Relaxed structures: Tl2TiFCl4

In Tl2TiFCl4, every Tl atom was replaced by Na or In. Each began in the structure of Tl2TiFCl4, and the atoms and the lattice relaxed within its symmetry.

Tl2TiFCl4 (P4/mmm), spin-polarized, relaxed in PBEsol (VASP):
{"group": "P4/mmm", "cell": {"a": 7.297, "c": 3.926}, "sites": [["Cl", "4j", 0.2329, 0.2329, 0], ["F", "1b", 0, 0, 0.5], ["Ti", "1a", 0, 0, 0], ["Tl", "2e", 0, 0.5, 0.5]]}

Tl2TiFCl4 (P4/mmm), spin-polarized, relaxed in r2SCAN (VASP):
{"group": "P4/mmm", "cell": {"a": 7.462, "c": 3.953}, "sites": [["Cl", "4j", 0.2302, 0.2302, 0], ["F", "1b", 0, 0, 0.5], ["Ti", "1a", 0, 0, 0], ["Tl", "2e", 0, 0.5, 0.5]]}

Na2TiFCl4 (P4/mmm), spin-polarized, unstable to distortion according to a learned potential, relaxed in PBEsol (VASP):
{"group": "P4/mmm", "cell": {"a": 6.826, "c": 3.86}, "sites": [["Cl", "4j", 0.2476, 0.2476, 0], ["F", "1b", 0, 0, 0.5], ["Na", "2e", 0, 0.5, 0.5], ["Ti", "1a", 0, 0, 0]]}

Na2TiFCl4 (P4/mmm), spin-polarized, unstable to distortion according to a learned potential, relaxed in r2SCAN (VASP):
{"group": "P4/mmm", "cell": {"a": 6.915, "c": 3.865}, "sites": [["Cl", "4j", 0.2465, 0.2465, 0], ["F", "1b", 0, 0, 0.5], ["Na", "2e", 0, 0.5, 0.5], ["Ti", "1a", 0, 0, 0]]}

In2TiFCl4 (P4/mmm), spin-polarized, relaxed in r2SCAN (VASP):
{"group": "P4/mmm", "cell": {"a": 7.441, "c": 3.939}, "sites": [["Cl", "4j", 0.2309, 0.2309, 0], ["F", "1b", 0, 0, 0.5], ["In", "2e", 0, 0.5, 0.5], ["Ti", "1a", 0, 0, 0]]}
